Relaxed structures from a DFT study of interstitial H near the interface of monoclinic ZrO2(001) on amorphous SiO2

They can include metastable forms and reference structures, such as a clean host or a free molecule. Learned potentials proposed many of the starting structures, and made any amorphous part.

A periodic cell (HO178Si39Zr50, charge -1), relaxed in HSE06:
268
Lattice="11.5549 0 0 0.1303 11.6515 0 0 0 26.6745" pbc="T T T"
O 10.616 1.853 0.149
O 0.55 4.134 0.096
O 2.898 8.726 0.138
O 8.022 8.909 0.123
O 3.499 11.436 0.106
O 1.19 6.822 0.241
O 6.242 4.202 0.351
O 2.807 2.315 0.539
O 0.598 9.397 0.54
O 9.732 5.364 0.555
O 7.522 0.281 0.657
Zr 5.763 11.503 0.69
O 5.462 7.099 0.83
Zr 3.541 6.839 1.032
Zr 10.087 9.091 1.013
Zr 0.813 2.264 1.282
Zr 7.839 4.528 1.287
Zr 9.202 0.805 1.446
Zr 4.791 3.231 1.432
Zr 0.142 5.65 1.628
Zr 2.441 10.201 1.595
Zr 6.867 8.063 1.702
O 1.222 0.338 1.82
O 8.391 2.717 1.843
O 3.676 4.936 1.799
O 5.917 9.827 1.907
O 10.736 7.43 2.046
O 5.508 1.479 2.385
O 10.202 10.797 2.435
O 7.798 6.23 2.491
O 0.916 3.829 2.586
O 3.313 8.46 2.615
O 8.7 8.743 2.748
O 10.926 1.768 2.785
O 1.747 6.335 2.832
O 3.903 11.062 2.82
O 6.365 4.05 2.866
O 8.207 0.581 3.323
O 3.565 2.887 3.263
O 10.422 5.184 3.263
O 1.263 9.839 3.302
O 5.941 7.668 3.532
Zr 0.227 0.022 3.712
Zr 7.214 2.329 3.743
Zr 2.657 4.667 3.752
Zr 9.582 7.05 3.759
Zr 4.888 9.448 3.796
Zr 4.006 1.081 4.062
Zr 8.743 10.405 4.136
Zr 10.952 3.402 4.203
Zr 6.374 5.756 4.211
Zr 1.796 8.023 4.175
O 1.958 0.801 4.452
O 8.938 3.087 4.532
O 4.371 5.439 4.513
O 6.722 10.131 4.489
O 11.332 7.626 4.604
O 5.898 1.355 5.057
O 1.313 3.691 5.142
O 8.277 6.004 5.147
O 10.627 10.672 5.081
O 3.669 8.347 5.199
O 11.262 1.495 5.386
O 6.677 3.819 5.425
O 2.107 6.139 5.446
O 9.053 8.462 5.412
O 4.437 10.823 5.389
O 3.619 2.084 5.934
O 10.579 4.438 5.993
O 1.375 9.068 5.951
O 8.351 11.399 5.964
O 6.006 6.659 6.086
Zr 1.609 1.757 6.349
Zr 6.341 11.056 6.349
Zr 8.549 4.098 6.399
Zr 3.965 6.417 6.433
Zr 10.949 8.692 6.404
Zr 9.981 0.432 6.757
Zr 5.356 2.786 6.752
Zr 0.78 5.119 6.835
Zr 7.763 7.416 6.835
Zr 3.133 9.752 6.798
O 9.031 2.256 7.138
O 6.774 9.2 7.128
O 2.168 11.553 7.088
O 4.411 4.585 7.182
O 11.426 6.928 7.275
O 6.234 1.076 7.672
O 10.96 10.372 7.691
O 1.651 3.399 7.753
O 8.63 5.716 7.801
O 4.021 8.04 7.803
O 0.114 1.298 8.002
O 7.087 3.66 8.029
O 4.84 10.606 7.976
O 2.482 5.964 8.08
O 9.443 8.257 8.082
O 8.901 0.107 8.561
O 4.301 2.466 8.57
O 11.244 4.77 8.649
O 2.017 9.393 8.55
O 6.71 7.102 8.719
Zr 7.979 1.913 8.947
Zr 3.349 4.254 9.032
Zr 5.717 8.889 8.992
Zr 1.093 11.224 8.954
Zr 10.313 6.58 9.142
Zr 4.739 0.629 9.333
Zr 0.151 2.948 9.432
Zr 9.461 9.932 9.407
Zr 7.165 5.265 9.486
Zr 2.506 7.632 9.502
O 2.723 0.259 9.707
O 7.459 9.622 9.742
O 9.705 2.531 9.845
O 5.136 4.934 9.914
O 0.538 7.166 9.972
O 6.635 0.885 10.253
O 11.342 10.233 10.267
O 2.037 3.215 10.351
O 8.999 5.501 10.44
O 4.445 7.814 10.425
O 0.465 1.003 10.63
O 7.406 3.349 10.575
O 5.194 10.31 10.561
O 2.857 5.649 10.684
O 9.792 7.999 10.792
O 4.35 1.621 11.111
O 2.128 8.903 11.155
O 9.041 11.017 11.179
O 11.342 3.955 11.27
Zr 2.343 1.209 11.584
O 6.736 6.17 11.581
Zr 9.261 3.605 11.68
Zr 4.744 5.957 11.687
Zr 7.112 10.528 11.653
Zr 0.118 8.325 11.785
Zr 6.219 2.227 11.857
Zr 3.884 9.538 11.943
Zr 10.814 11.617 11.947
Zr 1.557 4.625 12.077
Zr 8.481 7.081 12.427
O 7.57 8.803 12.391
O 3.032 11.215 12.376
O 9.778 1.798 12.615
O 5.049 3.859 12.577
O 1.471 6.943 12.656
O 7.159 0.649 12.83
O 11.108 9.887 12.796
O 2.565 2.908 12.901
O 4.031 7.763 13.034
O 7.758 2.913 13.066
O 9.382 4.991 13.134
O 5.482 10.557 13.143
O 10.559 7.098 13.234
O 0.679 0.603 13.266
O 3.308 5.443 13.317
Si 4.028 3.082 13.595
Si 2.75 6.935 13.635
Si 8.454 1.429 13.664
O 4.761 1.567 13.662
O 0.442 4.806 13.673
H 9.108 0.078 13.917
Si 10.641 5.603 13.97
Si 5.094 0.034 14.278
O 1.66 9.865 14.342
O 8.152 7.008 14.43
Si 0.892 11.327 14.571
O 3.924 3.547 15.096
O 2.385 7.452 15.131
O 4.03 11.085 15.158
O 8.211 1.804 15.306
O 11.01 11.026 15.272
O 6.211 0.269 15.402
O 10.486 5.375 15.573
Si 1.695 8.839 15.61
O 9.15 9.107 15.665
O 1.624 0.381 15.77
Si 8.348 7.696 15.856
O 0.167 8.644 16.074
Si 10.533 9.759 16.149
Si 6.946 1.433 16.242
Si 2.995 11.175 16.367
O 5.98 2.736 16.527
Si 4.595 3.581 16.548
O 6.907 7.939 16.529
O 2.535 9.652 16.746
O 4.731 5.154 16.89
O 9.126 6.867 17.047
Si 10.35 5.821 17.113
O 3.486 2.945 17.532
O 0.173 6.515 17.602
O 3.46 0.286 17.65
O 7.236 0.775 17.709
O 4.663 7.735 17.701
O 10.37 10.254 17.663
Si 6.159 8.376 17.87
Si 4.224 6.199 18.019
O 6.357 9.968 17.982
O 10.117 4.66 18.268
O 2.645 6.118 18.281
Si 3.079 1.668 18.408
O 1.503 1.655 18.736
Si 7.078 11.203 18.745
Si 1.173 6.416 18.854
Si 10.123 10.679 19.179
O 5.008 5.726 19.349
O 6.697 7.754 19.285
O 8.52 10.822 19.413
O 10.792 0.396 19.48
O 3.973 1.758 19.736
Si 10.797 4.382 19.743
O 1.181 7.79 19.687
O 0.625 5.23 19.809
Si 0.383 1.451 19.888
O 6.008 11.552 19.91
O 11.158 2.846 20.051
Si 6.18 6.489 20.142
O 10.778 9.543 20.141
O 7.415 5.496 20.39
O 1.817 10.167 20.519
Si 0.681 9 20.601
Si 4.829 0.815 20.718
O 9.826 4.829 20.966
O 1.176 0.958 21.237
O 5.796 1.766 21.585
Si 8.367 5.021 21.602
O 5.513 6.878 21.578
Si 2.216 11.303 21.619
O 3.818 11.629 21.558
O 5.256 4.264 22.094
O 7.762 3.61 22.193
O 0.573 8.549 22.158
Si 6.254 3.038 22.441
Si 5.09 5.769 22.679
O 8.363 6.201 22.741
O 1.763 10.686 23.073
O 3.603 5.897 23.238
Si 0.788 9.426 23.498
O 6.081 5.92 23.946
O 6.079 2.51 23.97
Si 7.495 6.664 24.049
O 10.92 9.935 24.046
O 7.245 8.236 24.309
O 10.237 0.718 24.441
O 11.358 3.011 24.523
O 1.741 4.716 24.461
O 8.409 10.483 24.566
O 3.56 1.473 24.679
Si 3.251 5.218 24.676
O 1.371 8.506 24.69
O 10.828 5.539 24.852
Si 9.927 10.868 24.892
Si 4.838 2.467 24.987
O 4.184 3.935 25.03
Si 0.358 4.394 25.163
Si 11.213 1.631 25.307
O 8.261 6.084 25.354
Si 7.392 9.486 25.356
O 1.157 1.079 25.745
O 3.467 6.248 25.843
O 6.064 10.288 25.773
Si 9.792 6.265 25.858
Si 2.79 1.114 26.066
O 10.234 7.777 26.095
Si 1.401 8.306 26.29
O 5.27 1.87 26.444
O 10.062 10.852 26.509

A periodic cell (HO178Si39Zr50, charge -1), relaxed in HSE06:
268
Lattice="11.5549 0 0 0.1303 11.6515 0 0 0 26.6745" pbc="T T T"
O 10.576 1.881 0.124
O 0.521 4.153 0.077
O 2.871 8.736 0.111
O 7.995 8.954 0.118
O 3.458 11.442 0.09
O 1.166 6.829 0.225
O 6.186 4.208 0.327
O 2.76 2.324 0.516
O 0.573 9.41 0.511
O 7.49 0.32 0.634
O 9.725 5.372 0.586
Zr 5.731 11.536 0.676
O 5.448 7.11 0.812
Zr 3.526 6.857 1
Zr 10.059 9.121 0.992
Zr 0.772 2.291 1.263
Zr 7.785 4.566 1.257
Zr 9.167 0.845 1.426
Zr 4.746 3.249 1.413
Zr 0.121 5.671 1.621
Zr 2.411 10.219 1.572
Zr 6.844 8.092 1.688
O 1.184 0.361 1.795
O 8.361 2.765 1.825
O 3.635 4.959 1.773
O 5.882 9.85 1.88
O 10.716 7.461 2.026
O 5.478 1.506 2.368
O 10.168 10.834 2.406
O 7.774 6.258 2.481
O 0.892 3.854 2.571
O 3.29 8.487 2.59
O 8.674 8.777 2.708
O 10.893 1.802 2.767
O 6.334 4.087 2.848
O 1.722 6.364 2.821
O 3.873 11.093 2.795
O 3.542 2.92 3.248
O 8.179 0.627 3.296
O 10.408 5.22 3.267
O 1.236 9.869 3.28
O 5.926 7.706 3.518
Zr 0.207 0.058 3.687
Zr 7.195 2.374 3.728
Zr 2.633 4.7 3.737
Zr 9.556 7.087 3.731
Zr 4.863 9.484 3.771
Zr 3.985 1.112 4.044
Zr 8.719 10.441 4.101
Zr 10.926 3.439 4.196
Zr 6.351 5.79 4.201
Zr 1.775 8.053 4.154
O 1.935 0.848 4.422
O 8.915 3.113 4.541
O 4.347 5.481 4.485
O 6.697 10.185 4.454
O 11.308 7.662 4.579
O 5.88 1.399 5.04
O 10.602 10.706 5.046
O 1.29 3.729 5.13
O 8.26 6.045 5.151
O 3.648 8.383 5.173
O 9.014 8.512 5.335
O 11.242 1.535 5.364
O 6.66 3.867 5.413
O 2.082 6.175 5.43
O 4.415 10.865 5.359
O 3.604 2.119 5.919
O 1.356 9.104 5.926
O 8.332 11.458 5.93
O 10.56 4.488 5.984
O 5.978 6.692 6.068
Zr 1.593 1.808 6.323
Zr 10.911 8.756 6.343
Zr 6.322 11.109 6.316
Zr 8.528 4.156 6.401
Zr 3.942 6.457 6.413
Zr 9.954 0.49 6.734
Zr 5.341 2.834 6.742
Zr 0.759 5.163 6.825
Zr 7.739 7.469 6.807
Zr 3.111 9.788 6.767
O 2.144 11.594 7.04
O 6.743 9.244 7.081
O 9.061 2.344 7.17
O 4.385 4.625 7.152
O 11.407 6.981 7.253
O 10.94 10.434 7.638
O 6.227 1.123 7.66
O 1.638 3.447 7.736
O 8.627 5.768 7.837
O 4.004 8.082 7.777
O 9.408 8.335 7.929
O 4.821 10.657 7.938
O 0.107 1.363 7.983
O 7.08 3.713 8.024
O 2.463 6.006 8.059
O 8.881 0.189 8.519
O 2.012 9.448 8.527
O 4.295 2.518 8.556
O 11.217 4.804 8.655
O 6.709 7.162 8.699
Zr 1.096 11.283 8.906
Zr 7.997 1.981 8.953
Zr 3.334 4.308 9.018
Zr 5.697 8.942 8.962
Zr 10.291 6.669 9.066
Zr 4.734 0.666 9.288
Zr 9.447 9.967 9.338
Zr 0.162 2.995 9.419
Zr 7.146 5.333 9.524
Zr 2.486 7.675 9.485
O 2.722 0.334 9.657
O 7.426 9.706 9.699
O 5.13 4.984 9.871
O 0.526 7.185 9.929
O 9.725 2.534 9.96
O 6.629 0.938 10.249
O 11.328 10.335 10.184
O 2.024 3.287 10.332
O 4.443 7.879 10.399
O 9.75 8.164 10.47
O 5.172 10.376 10.527
O 0.485 1.082 10.601
O 7.409 3.401 10.565
O 9.02 5.537 10.58
O 2.861 5.715 10.668
O 4.349 1.675 11.074
O 2.118 8.903 11.136
O 9.021 11.094 11.123
O 11.36 3.986 11.328
O 6.703 6.236 11.509
Zr 2.344 1.278 11.551
Zr 7.108 10.62 11.602
Zr 9.328 3.748 11.697
Zr 4.713 6.03 11.653
Zr 11.564 8.341 11.697
Zr 10.692 0.027 11.848
Zr 6.166 2.299 11.787
Zr 3.849 9.581 11.899
Zr 1.517 4.719 12.139
O 2.991 11.261 12.313
O 7.601 8.944 12.403
O 5.037 3.945 12.504
Zr 8.456 7.191 12.455
O 1.394 6.899 12.671
O 11.079 9.977 12.695
O 9.628 1.629 12.813
O 10.357 7.23 12.768
O 7.196 0.737 12.889
O 2.6 2.943 12.855
O 3.964 7.824 13.011
O 7.628 3.141 13.071
O 5.449 10.657 13.106
O 0.633 0.613 13.253
O 3.337 5.495 13.303
O 9.8 4.411 13.507
O 4.829 1.687 13.609
Si 4.037 3.187 13.557
Si 2.704 6.962 13.62
Si 8.251 1.757 13.653
O 0.796 4.589 13.949
Si 5.033 0.134 14.225
O 1.573 9.838 14.314
O 8.093 6.884 14.399
Si 10.98 3.997 14.548
Si 0.753 11.278 14.519
H 11.054 2.541 14.679
O 3.853 11.368 15.03
O 3.965 3.601 15.078
O 2.366 7.455 15.126
O 10.826 10.933 15.13
O 8.177 1.705 15.28
O 6.115 0.253 15.412
Si 1.712 8.853 15.609
O 9.21 8.889 15.71
O 1.39 0.281 15.824
Si 8.448 7.454 15.85
O 10.741 4.495 16.069
O 0.232 8.707 16.224
Si 10.507 9.716 16.153
Si 6.889 1.381 16.253
Si 2.902 11.24 16.307
O 5.992 2.723 16.518
Si 4.613 3.596 16.538
O 2.667 9.662 16.648
O 7.085 7.692 16.682
O 9.328 6.509 16.84
O 4.779 5.153 16.914
Si 10.486 5.49 17.281
O 3.504 2.964 17.521
O 3.373 0.329 17.6
O 10.287 10.359 17.607
O 7.247 0.731 17.691
O 0.286 6.297 17.665
O 4.779 7.7 17.783
Si 6.301 8.285 17.936
O 6.521 9.881 17.958
Si 4.332 6.164 18.096
Si 3.08 1.699 18.409
O 2.767 6.074 18.444
O 10.113 4.644 18.637
Si 7.134 11.158 18.746
O 1.521 1.76 18.8
Si 1.259 6.338 18.945
Si 10.163 10.733 19.155
O 5.194 5.653 19.365
O 6.812 7.737 19.389
O 10.849 0.439 19.473
O 8.57 10.876 19.462
O 4.02 1.722 19.708
O 1.196 7.773 19.664
O 6.019 11.491 19.87
Si 0.437 1.463 19.967
Si 10.889 4.379 20.044
O 0.725 5.221 20
O 10.846 9.57 20.057
Si 6.306 6.446 20.213
O 11.239 2.834 20.315
O 7.562 5.49 20.505
O 1.893 10.124 20.514
Si 0.718 8.995 20.57
Si 4.877 0.784 20.694
O 1.248 0.898 21.266
O 9.951 4.823 21.29
O 5.864 1.743 21.538
O 5.567 6.835 21.614
Si 2.29 11.247 21.627
O 3.886 11.598 21.557
Si 8.433 5.003 21.774
O 5.277 4.232 22.093
O 0.55 8.559 22.126
O 7.783 3.585 22.295
Si 6.267 3.002 22.449
Si 5.09 5.728 22.693
O 8.353 6.184 22.901
O 1.827 10.628 23.073
O 3.584 5.869 23.197
Si 0.787 9.415 23.478
O 6.021 2.461 23.959
O 6.029 5.878 24.003
O 10.934 9.975 24.015
Si 7.422 6.649 24.156
O 10.189 0.739 24.416
O 1.676 4.783 24.438
O 7.164 8.224 24.359
O 11.34 3.022 24.501
O 8.4 10.456 24.524
Si 3.205 5.227 24.647
O 3.502 1.46 24.66
O 1.332 8.473 24.668
O 10.734 5.527 24.854
Si 9.91 10.877 24.86
Si 4.774 2.457 24.966
O 4.114 3.922 24.991
Si 0.307 4.415 25.148
Si 11.173 1.644 25.284
Si 7.361 9.511 25.351
O 8.169 6.093 25.492
O 1.108 1.073 25.724
O 3.452 6.256 25.81
O 6.044 10.337 25.75
Si 9.743 6.271 25.89
Si 2.737 1.114 26.052
O 10.188 7.786 26.083
Si 1.374 8.311 26.271
O 5.212 1.879 26.429
O 10.038 10.869 26.476

A periodic cell (O178Si39Zr50), relaxed in r2SCAN:
267
Lattice="11.5549 0 0 0.1303 11.6515 0 0 0 26.6745" pbc="T T T"
O 10.604 1.865 0.125
O 0.554 4.127 0.063
O 2.907 8.702 0.09
O 8.028 8.915 0.119
O 3.489 11.423 0.072
O 1.173 6.814 0.19
O 6.247 4.195 0.315
O 2.818 2.304 0.496
O 9.746 5.372 0.529
O 0.61 9.398 0.48
O 7.522 0.28 0.631
Zr 5.753 11.499 0.681
O 5.479 7.081 0.807
Zr 3.548 6.824 1.022
Zr 10.102 9.086 0.994
Zr 0.819 2.257 1.25
Zr 7.857 4.525 1.257
Zr 9.213 0.79 1.42
Zr 4.797 3.213 1.38
Zr 0.158 5.641 1.593
Zr 2.45 10.181 1.557
Zr 6.886 8.049 1.689
O 1.232 0.325 1.8
O 8.405 2.713 1.839
O 3.691 4.913 1.788
O 5.948 9.823 1.921
O 10.765 7.432 2.039
O 5.528 1.468 2.364
O 10.223 10.784 2.43
O 7.823 6.219 2.486
O 0.937 3.82 2.565
O 3.339 8.452 2.601
O 10.928 1.758 2.764
O 1.772 6.331 2.806
O 8.713 8.732 2.758
O 3.92 11.054 2.802
O 6.371 4.046 2.852
O 3.567 2.857 3.248
O 10.425 5.164 3.243
O 8.205 0.556 3.316
O 1.26 9.808 3.274
O 5.95 7.644 3.533
Zr 0.232 0.002 3.691
Zr 7.223 2.32 3.731
Zr 2.677 4.649 3.738
Zr 9.603 7.035 3.757
Zr 4.906 9.434 3.796
Zr 4.026 1.063 4.054
Zr 8.76 10.39 4.135
Zr 10.969 3.385 4.179
Zr 6.402 5.738 4.2
Zr 1.817 8.01 4.163
O 1.98 0.753 4.461
O 8.953 3.053 4.549
O 4.396 5.42 4.52
O 6.745 10.084 4.529
O 11.356 7.597 4.622
O 5.926 1.323 5.074
O 1.331 3.661 5.132
O 10.646 10.638 5.089
O 8.307 5.979 5.154
O 3.697 8.313 5.214
O 11.261 1.47 5.356
O 6.686 3.801 5.433
O 2.119 6.121 5.444
O 9.071 8.449 5.441
O 4.454 10.805 5.414
O 3.642 2.072 5.941
O 1.401 9.083 5.947
O 10.598 4.433 5.992
O 8.366 11.402 5.991
O 6.04 6.654 6.114
Zr 1.623 1.726 6.337
Zr 8.568 4.084 6.403
Zr 3.994 6.402 6.432
Zr 10.977 8.695 6.415
Zr 6.366 11.035 6.377
Zr 10.007 0.425 6.759
Zr 5.382 2.747 6.762
Zr 0.801 5.098 6.823
Zr 3.163 9.726 6.823
Zr 7.797 7.414 6.85
O 2.224 11.543 7.148
O 9.066 2.251 7.197
O 4.438 4.551 7.187
O 6.844 9.21 7.213
O 11.465 6.926 7.306
O 6.28 1.047 7.737
O 10.992 10.383 7.705
O 1.679 3.381 7.752
O 8.671 5.711 7.822
O 0.113 1.295 7.926
O 4.101 8.008 7.851
O 7.104 3.65 8.048
O 4.876 10.574 8.043
O 2.512 5.956 8.08
O 9.488 8.272 8.141
O 4.311 2.411 8.609
O 2.048 9.327 8.556
O 8.958 0.093 8.668
O 11.251 4.754 8.662
O 6.776 7.11 8.781
Zr 7.994 1.882 8.987
Zr 3.376 4.229 9.018
Zr 1.08 11.178 8.978
Zr 10.362 6.567 9.142
Zr 5.793 8.895 9.082
Zr 4.758 0.571 9.392
Zr 0.138 2.871 9.391
Zr 7.188 5.246 9.478
Zr 2.612 7.604 9.498
Zr 9.562 9.921 9.5
O 2.774 0.121 9.803
O 9.699 2.514 9.942
O 5.179 4.922 9.891
O 7.529 9.653 9.898
O 0.605 7.105 10.034
O 11.46 9.95 10.232
O 2.033 3.184 10.347
O 6.683 0.81 10.378
O 0.475 1.017 10.421
O 9.048 5.443 10.468
O 4.522 7.788 10.498
O 7.399 3.311 10.612
O 2.907 5.609 10.679
O 5.221 10.274 10.699
O 9.812 7.967 10.867
O 4.352 1.59 11.165
O 2.257 8.901 11.16
O 11.338 3.901 11.312
Zr 2.222 1.296 11.457
O 9.238 10.922 11.476
O 6.795 6.154 11.608
Zr 9.302 3.716 11.668
Zr 4.79 5.907 11.709
Zr 0.199 8.316 11.71
Zr 7.178 10.567 11.774
Zr 6.179 2.216 11.876
Zr 1.559 4.636 12.066
Zr 3.929 9.423 12.087
O 5.021 3.874 12.524
Zr 8.485 7.084 12.491
O 7.563 8.832 12.532
O 1.545 6.916 12.597
O 2.919 11.218 12.555
Zr 10.387 0.016 12.844
O 0.75 0.743 12.946
O 2.549 2.905 12.89
O 0.305 10.056 12.893
O 7.384 0.794 13.038
O 4.122 7.605 13.093
O 9.71 1.971 13.177
O 7.566 3.256 13.157
O 9.472 5.063 13.168
O 5.509 10.704 13.221
O 3.295 5.339 13.333
O 10.613 7.216 13.285
Si 1.6 10.937 13.548
Si 3.989 3.164 13.593
O 4.823 1.67 13.702
O 0.489 4.874 13.699
Si 2.762 6.839 13.667
Si 8.226 1.974 13.875
Si 10.718 5.712 14.014
O 2.341 9.402 13.998
Si 5.089 0.155 14.372
O 8.118 6.953 14.475
O 10.112 10.997 14.662
O 3.894 3.572 15.113
O 1.493 11.47 15.127
O 2.284 7.208 15.183
O 4 11.296 15.253
Si 1.754 8.739 15.402
O 6.224 0.355 15.489
O 8.155 1.96 15.49
O 0.155 8.937 15.532
O 10.566 5.525 15.616
Si 10.398 9.89 15.831
Si 8.237 7.587 15.942
O 9.099 8.953 15.884
Si 2.697 11.123 16.16
Si 6.858 1.517 16.404
O 6.769 7.904 16.52
O 5.911 2.819 16.622
Si 4.52 3.662 16.582
O 2.479 9.565 16.601
O 4.683 5.236 16.886
O 8.897 6.657 17.121
Si 10.287 5.846 17.174
O 10.575 10.584 17.293
O 2.688 0.413 17.426
O 3.407 3.019 17.545
O 11.535 6.741 17.729
O 4.528 7.824 17.688
O 7.166 0.856 17.84
Si 6.042 8.428 17.848
O 6.302 10.025 17.91
Si 4.107 6.277 17.994
O 2.516 6.115 18.137
O 10.167 4.597 18.24
Si 2.915 1.716 18.34
Si 7.12 11.156 18.75
Si 1.116 6.463 18.857
Si 10.264 10.742 18.877
O 1.478 2.025 18.965
O 8.647 10.733 19.139
O 6.571 7.84 19.278
O 10.852 0.455 19.379
O 4.079 1.393 19.388
O 4.85 5.836 19.363
O 1.337 7.778 19.747
O 10.932 9.54 19.747
Si 10.759 4.402 19.769
O 0.6 5.237 19.79
Si 0.325 1.544 19.987
O 6.169 11.409 20.048
Si 6.067 6.564 20.135
O 11.004 2.875 20.23
O 7.309 5.563 20.34
Si 0.736 9.059 20.496
O 1.871 10.229 20.479
Si 4.873 0.737 20.621
O 9.752 4.972 20.902
O 1.114 0.962 21.303
O 5.722 1.884 21.365
O 3.695 0.05 21.543
Si 8.286 5.089 21.54
O 5.461 6.946 21.599
Si 2.228 11.338 21.622
O 7.705 3.654 22.102
O 5.197 4.321 22.053
O 0.462 8.684 22.058
Si 6.194 3.074 22.329
Si 5.047 5.811 22.679
O 8.295 6.237 22.709
O 1.798 10.682 23.066
O 3.561 5.932 23.241
Si 0.772 9.448 23.454
O 6.022 2.456 23.83
O 6.041 5.918 23.953
Si 7.457 6.663 24.045
O 10.927 9.956 24.058
O 7.216 8.235 24.313
O 10.2 0.73 24.421
O 1.737 4.681 24.429
O 11.331 3.013 24.489
O 3.538 1.446 24.628
O 1.36 8.476 24.616
O 8.398 10.482 24.564
Si 3.241 5.192 24.655
O 10.826 5.547 24.816
Si 4.83 2.433 24.91
Si 9.914 10.879 24.887
O 4.194 3.91 24.971
Si 0.347 4.39 25.129
Si 11.192 1.635 25.278
O 8.25 6.073 25.336
Si 7.382 9.482 25.352
O 1.138 1.072 25.715
O 3.464 6.195 25.848
Si 9.788 6.269 25.824
O 6.045 10.272 25.772
Si 2.775 1.097 26.021
O 10.226 7.785 26.059
Si 1.406 8.295 26.225
O 5.289 1.852 26.372
O 10.062 10.871 26.507
